Relaxed crystal structures

MgZnTi2O6 (R-3), relaxed in r2SCAN:
{"group": "R-3", "cell": {"a": 5.062, "c": 27.761}, "sites": [["Mg", "6c", 0, 0, 0.1775], ["Zn", "6c", 0, 0, 0.32], ["Ti", "6c", 0, 0, 0.0726], ["Ti", "6c", 0, 0, 0.4277], ["O", "18f", 0.684, 0.9789, 0.1234], ["O", "18f", 0.6836, 0.9798, 0.6229]]}

ZnTiB2O6 (C2/c), relaxed in r2SCAN:
{"group": "C2/c", "cell": {"a": 9.248, "b": 8.204, "c": 4.924, "beta": 109.49}, "sites": [["Zn", "4e", 0, 0.3084, 0.25], ["Ti", "4e", 0, 0.8825, 0.25], ["B", "8f", 0.2888, 0.078, 0.2693], ["O", "8f", 0.1198, 0.0876, 0.1605], ["O", "8f", 0.3631, 0.2411, 0.3051], ["O", "8f", 0.3448, -0.017, 0.0711]]}

MgZnTi2O6 (R3), relaxed in r2SCAN:
{"group": "R3", "cell": {"a": 5.075, "c": 13.747}, "sites": [["Zn", "3a", 0, 0, 0.285], ["Mg", "3a", 0, 0, 0.7924], ["Ti", "3a", 0, 0, 0.0072], ["Ti", "3a", 0, 0, 0.5041], ["O", "9b", 0.0404, 0.3436, 0.0674], ["O", "9b", 0.6536, 0.955, 0.5658]]}

MgZnTi2O6 (P-1), relaxed in r2SCAN:
{"group": "P-1", "cell": {"a": 10.947, "b": 5.474, "c": 5.477, "alpha": 55.04, "beta": 55.07, "gamma": 55.09}, "sites": [["Zn", "2i", 0.1791, 0.3627, 0.3621], ["Mg", "2i", 0.6786, 0.3526, 0.3533], ["Ti", "2i", 0.0735, 0.148, 0.1441], ["Ti", "2i", 0.5716, 0.1421, 0.1456], ["O", "2i", 0.2822, 0.9475, 0.2251], ["O", "2i", 0.7806, 0.9527, 0.2256], ["O", "2i", 0.1127, 0.5629, 0.9476], ["O", "2i", 0.6129, 0.5624, 0.9529], ["O", "2i", 0.4754, 0.2274, 0.5612], ["O", "2i", 0.9755, 0.2236, 0.5635]]}
